Relaxed point defects in Cu2SiSe3 (Imm2)

Each is one defect in a periodic cell, named by the atoms that it adds and removes. Nearby atoms may have rearranged, and its site needn't be the most stable one. Unless it was free, the lattice is the bulk crystal's, which may come from another functional.

Cu in place of one Se atom (Cu17Se23Si8, charge -4, atomic moments summing to 0.5 μB), loosely relaxed in r2SCAN:
48
Lattice="0 -7.7758 5.5358 0 7.7758 5.5358 -11.5474 0 0" pbc="T T T"
Se -11.536 -1.852 1.352
Se -7.669 -1.906 1.446
Se -3.903 -1.873 1.456
Se -3.095 1.944 1.516
Se -8.162 1.936 1.596
Si -5.771 1.947 1.879
Si -5.785 -1.905 2.712
Cu -9.638 -1.871 2.82
Cu -1.902 -1.865 2.776
Cu -10.258 1.954 2.92
Cu -1.445 1.933 3.346
Se -5.802 3.907 4.048
Se -1.879 -3.813 4.117
Se -5.802 -0.045 4.059
Se -5.773 -3.941 4.169
Se -9.647 -3.829 4.183
Se -9.701 0.019 4.297
Se -9.701 3.877 4.297
Se -1.933 -0.092 4.406
Se -1.932 3.955 4.41
Si -0.049 -7.57 5.488
Si -0.003 -4.082 5.479
Cu -7.739 -7.618 5.611
Cu -3.8 -7.591 5.609
Cu -3.792 -4.069 5.605
Si -0.01 -0.08 5.594
Cu -7.668 -0.037 5.59
Cu -7.666 3.923 5.587
Cu -4.001 3.942 5.648
Si -0.007 3.96 5.601
Cu -7.735 -4.018 5.661
Cu -3.999 -0.057 5.654
Cu -0.463 -5.818 6.756
Se -0.005 -2.03 6.887
Se -0.03 1.945 6.933
Se -7.701 -1.966 7.016
Se -3.918 -2.023 6.994
Se -7.689 1.943 6.984
Se -3.921 1.942 6.981
Si -5.802 1.939 8.222
Si -5.799 -1.997 8.251
Cu -1.923 -2.045 8.314
Cu -9.682 -1.981 8.388
Cu -1.981 1.939 8.4
Cu -9.641 1.957 8.401
Se -1.901 -0.093 9.648
Se -9.686 -0.025 9.73
Se -5.776 0.052 9.698

Cu in place of one Si atom (Cu17Se24Si7, charge -3), loosely relaxed in r2SCAN:
48
Lattice="0 -7.7758 5.5358 0 7.7758 5.5358 -11.5474 0 0" pbc="T T T"
Cu -7.689 -0.001 0.085
Cu -3.857 0.002 0.082
Se -7.687 -1.975 1.436
Se -3.855 -1.973 1.429
Se -11.544 -1.931 1.398
Se -11.539 1.931 1.399
Se -7.684 1.973 1.428
Se -3.855 1.974 1.432
Si -5.769 -1.931 2.62
Si -5.77 1.918 2.62
Cu -9.617 -1.873 2.875
Cu -1.927 -1.887 2.871
Cu -9.604 1.888 2.874
Cu -1.918 1.876 2.867
Se -5.762 -3.814 4.135
Se -5.78 -0.002 4.08
Se -5.778 3.81 4.133
Se -1.945 -0.006 4.247
Se -9.64 -3.84 4.291
Se -1.896 -3.85 4.292
Se -9.595 0.007 4.253
Se -9.644 3.846 4.29
Se -1.904 3.836 4.285
Si -11.541 -3.829 5.55
Si -0.002 3.821 5.542
Cu -7.666 -3.823 5.635
Cu -3.862 -3.815 5.649
Cu -11.545 0.001 5.565
Cu -7.69 0.004 5.592
Cu -3.862 0.012 5.568
Cu -7.679 3.823 5.642
Cu -3.875 3.829 5.633
Se -11.541 2.019 6.949
Se -11.546 -2.023 6.954
Se -3.843 -1.891 7.048
Se -3.842 1.907 7.045
Se -7.7 -1.909 7.05
Se -7.697 1.903 7.054
Si -5.77 -1.964 8.209
Si -5.767 1.952 8.212
Cu -9.676 -2.001 8.436
Cu -1.869 -2.007 8.435
Cu -9.674 2.011 8.437
Cu -1.866 2.002 8.434
Se -5.774 -0.006 9.679
Se -9.651 0.002 9.776
Se -1.891 -0.003 9.778
Si -11.544 -0.004 11.03

Cu in place of one Si atom (Cu17Se24Si7, charge -2, atomic moments summing to 0.8 μB), loosely relaxed in r2SCAN:
48
Lattice="0 -7.7758 5.5358 0 7.7758 5.5358 -11.5474 0 0" pbc="T T T"
Cu -7.688 -0.002 0.087
Cu -3.859 0.003 0.086
Se -3.854 -1.961 1.449
Se -11.538 -1.934 1.38
Se 0.001 1.936 1.378
Se -7.687 1.961 1.446
Se -3.858 1.969 1.446
Se -7.686 -1.969 1.45
Si -5.77 -1.943 2.641
Si -5.772 1.931 2.641
Cu -9.614 -1.877 2.872
Cu -1.916 -1.903 2.856
Cu -9.619 1.908 2.856
Cu -1.925 1.885 2.86
Se -5.772 -3.852 4.135
Se -5.772 -0.002 4.116
Se -5.772 3.848 4.136
Se -9.651 0.015 4.217
Se -1.889 -0.008 4.211
Se -9.641 -3.841 4.287
Se -1.902 -3.843 4.297
Se -9.636 3.841 4.298
Se -1.901 3.838 4.285
Si -11.543 -3.83 5.539
Si -11.546 3.824 5.535
Cu -7.675 -3.848 5.632
Cu -3.872 -3.83 5.645
Cu -7.734 -0.034 5.558
Cu -3.807 0.039 5.552
Cu 0.001 0 5.621
Cu -7.668 3.834 5.649
Cu -3.867 3.857 5.63
Se -11.534 -2.041 6.981
Se -7.693 -1.931 7.044
Se -3.838 -1.891 7.025
Se -7.701 1.891 7.029
Se -3.848 1.931 7.04
Se -0.006 2.038 6.977
Si -5.761 -1.952 8.201
Si -5.778 1.94 8.201
Cu -1.887 -2.004 8.438
Cu -9.655 2.008 8.438
Cu -9.646 -2.001 8.455
Cu -1.896 1.999 8.453
Se -5.773 -0.003 9.682
Se -9.644 0.007 9.774
Se -1.9 -0.008 9.777
Si -11.545 -0.004 11.013

Si in place of one Se atom (Cu16Se23Si9, charge -2), relaxed in r2SCAN:
48
Lattice="0 -7.7758 5.5358 0 7.7758 5.5358 -11.5474 0 0" pbc="T T T"
Cu -7.716 0.028 0.073
Cu -3.828 0.041 0.084
Se -11.533 -1.904 1.363
Se -7.675 -1.925 1.484
Se -3.855 -1.916 1.488
Si -11.544 1.943 1.494
Se -7.771 1.933 1.517
Se -3.767 1.954 1.517
Si -5.769 1.937 2.58
Si -5.767 -1.928 2.684
Cu -1.867 -1.913 2.846
Cu -9.652 -1.904 2.852
Cu -9.758 1.95 2.851
Cu -1.781 1.947 2.852
Se -5.771 0.011 4.143
Se -5.773 3.877 4.14
Se -9.65 -3.851 4.214
Se -5.772 -3.893 4.16
Se -1.886 -3.854 4.216
Se -9.636 0.01 4.291
Se -1.907 0.005 4.288
Se -9.633 3.882 4.291
Se -1.908 3.879 4.294
Si 0 -7.592 5.509
Si -11.541 -4.079 5.506
Si 0.001 -0.042 5.499
Si -11.543 3.924 5.501
Cu -7.716 -3.925 5.62
Cu -3.824 -3.912 5.61
Cu -7.674 -0.016 5.652
Cu -3.867 0 5.652
Cu -7.672 3.897 5.653
Cu -3.872 3.91 5.653
Se -0.007 -1.985 6.897
Se 0 1.945 6.942
Se -7.688 -1.972 7.022
Se -3.864 -1.961 7.016
Se -7.677 1.939 7.026
Se -3.863 1.951 7.027
Si -5.773 -1.968 8.216
Si -5.77 1.939 8.228
Cu -9.674 -1.972 8.383
Cu -1.889 -1.98 8.386
Cu -9.634 1.947 8.433
Cu -1.91 1.943 8.441
Se -5.77 0.002 9.695
Se -9.655 -0.032 9.752
Se -1.893 -0.039 9.755

Si in place of one Se atom (Cu16Se23Si9, charge -1, atomic moments summing to 0.6 μB), loosely relaxed in r2SCAN:
48
Lattice="0 -7.7758 5.5358 0 7.7758 5.5358 -11.5474 0 0" pbc="T T T"
Cu -7.696 0.023 0.075
Cu -3.845 0.035 0.086
Se -7.688 -1.931 1.476
Se -3.853 -1.922 1.482
Si -11.546 1.946 1.487
Se -7.741 1.934 1.512
Se -3.801 1.954 1.513
Si -5.771 1.94 2.645
Si -5.771 -1.941 2.668
Cu -9.649 -1.938 2.853
Cu -1.88 -1.939 2.85
Cu -9.751 1.934 2.904
Cu -1.793 1.948 2.904
Se -5.769 -3.895 4.148
Se -5.764 0 4.143
Se -5.776 3.886 4.146
Se -9.64 -3.872 4.237
Se -1.901 -3.877 4.231
Se -9.63 -0.021 4.286
Se -1.899 -0.019 4.276
Se -9.644 3.903 4.273
Se -1.908 3.905 4.282
Si -11.545 -7.636 5.497
Si -11.545 -4.029 5.495
Si -11.542 -0.034 5.492
Si 0 3.915 5.493
Cu -7.696 -3.916 5.623
Cu -3.844 -3.904 5.616
Cu -7.663 -0.014 5.646
Cu -3.862 0.001 5.645
Cu -7.682 3.893 5.644
Cu -3.874 3.907 5.644
Se 0.001 -1.955 6.906
Se 0.001 1.945 6.927
Se -11.537 5.845 6.905
Se -7.686 -1.966 7.018
Se -3.852 -1.955 7.014
Se -7.684 1.939 7.016
Se -3.86 1.95 7.016
Si -5.769 -1.957 8.205
Si -5.771 1.94 8.211
Cu -9.656 -1.943 8.39
Cu -1.892 -1.947 8.389
Cu -1.91 1.941 8.42
Cu -9.637 1.952 8.42
Se -5.77 0.007 9.682
Se -9.643 -0.009 9.769
Se -1.901 -0.015 9.772

Si in place of one Cu atom (Cu15Se24Si9, charge +3), loosely relaxed in r2SCAN:
48
Lattice="0 -7.7758 5.5358 0 7.7758 5.5358 -11.5474 0 0" pbc="T T T"
Si -0.066 -0.004 0.042
Si -7.675 -0.004 0.143
Cu -3.86 0.003 0.083
Se -3.825 -1.961 1.431
Se -0.002 -1.965 1.407
Se -7.702 1.945 1.45
Se -3.823 1.962 1.429
Se -0.002 1.965 1.405
Se -7.706 -1.954 1.451
Si -5.669 -1.89 2.686
Si -5.666 1.875 2.686
Cu -9.666 -1.907 2.879
Cu -1.912 -1.937 2.871
Cu -9.662 1.921 2.871
Cu -1.911 1.938 2.871
Se -5.777 -3.799 4.142
Se -5.784 3.792 4.141
Se -9.645 -3.887 4.225
Se -5.774 -0.003 4.161
Se -9.65 3.89 4.224
Se -1.931 -3.859 4.273
Se -9.622 0.007 4.273
Se -1.925 -0.002 4.252
Se -1.934 3.856 4.275
Si -0.008 -3.858 5.448
Si -0.012 3.853 5.449
Si -0.013 0 5.452
Cu -7.709 -3.871 5.595
Cu -3.863 0.004 5.638
Cu -7.718 3.867 5.601
Cu -3.869 -3.814 5.666
Cu -7.683 -0.002 5.653
Cu -3.876 3.82 5.667
Se -0.007 -1.923 6.934
Se -0.007 1.926 6.94
Se -7.705 -1.964 7.006
Se -7.705 1.953 7.008
Se -3.849 -1.903 7.076
Se -3.85 1.903 7.079
Si -5.789 -2.092 8.179
Si -5.79 2.075 8.182
Cu -1.887 -1.982 8.444
Cu -9.635 -1.937 8.393
Cu -9.635 1.942 8.394
Cu -1.889 1.975 8.451
Se -5.806 -0.007 9.725
Se -9.592 -0.004 9.835
Se -1.87 -0.004 9.772

Si in place of one Cu atom (Cu15Se24Si9, charge +2, atomic moments summing to 0.7 μB), loosely relaxed in r2SCAN:
48
Lattice="0 -7.7758 5.5358 0 7.7758 5.5358 -11.5474 0 0" pbc="T T T"
Cu -3.928 0.003 0.092
Si -7.671 -0.011 0.198
Se -0.013 -1.951 1.401
Se -0.018 1.951 1.396
Se -3.853 -1.942 1.468
Se -3.852 1.942 1.467
Se -7.741 -2.024 1.585
Se -7.735 2.008 1.571
Si -5.709 -1.931 2.724
Si -5.708 1.918 2.723
Cu -9.73 -1.928 2.939
Cu -1.908 -1.941 2.877
Cu -9.723 1.945 2.916
Cu -1.909 1.941 2.879
Se -5.766 -3.875 4.143
Se -5.772 3.866 4.145
Se -1.908 -3.889 4.247
Se -5.772 -0.001 4.177
Se -1.912 3.887 4.246
Se -9.631 -3.905 4.259
Se -9.63 0.011 4.283
Se -1.913 -0.002 4.252
Se -9.633 3.905 4.259
Si -0.004 -3.878 5.452
Si -0.009 -0.001 5.462
Si -0.008 3.872 5.45
Cu -7.676 -3.89 5.618
Cu -3.852 -3.894 5.622
Cu -3.855 0.004 5.634
Cu -7.682 3.887 5.624
Cu -3.858 3.897 5.623
Cu -7.68 -0.003 5.651
Se -11.544 -1.932 6.93
Se -11.545 1.934 6.933
Se -7.684 -1.957 7.005
Se -3.818 -1.956 6.983
Se -7.682 1.946 7.006
Se -3.814 1.955 6.986
Si -5.736 -2.021 8.136
Si -5.734 2.007 8.135
Cu -9.622 -1.941 8.397
Cu -1.9 -1.945 8.406
Cu -9.623 1.947 8.395
Cu -1.898 1.944 8.414
Se -5.693 -0.007 9.554
Se -9.67 0 9.819
Se -1.94 -0.003 9.786
Si -0.091 -0.006 11.061
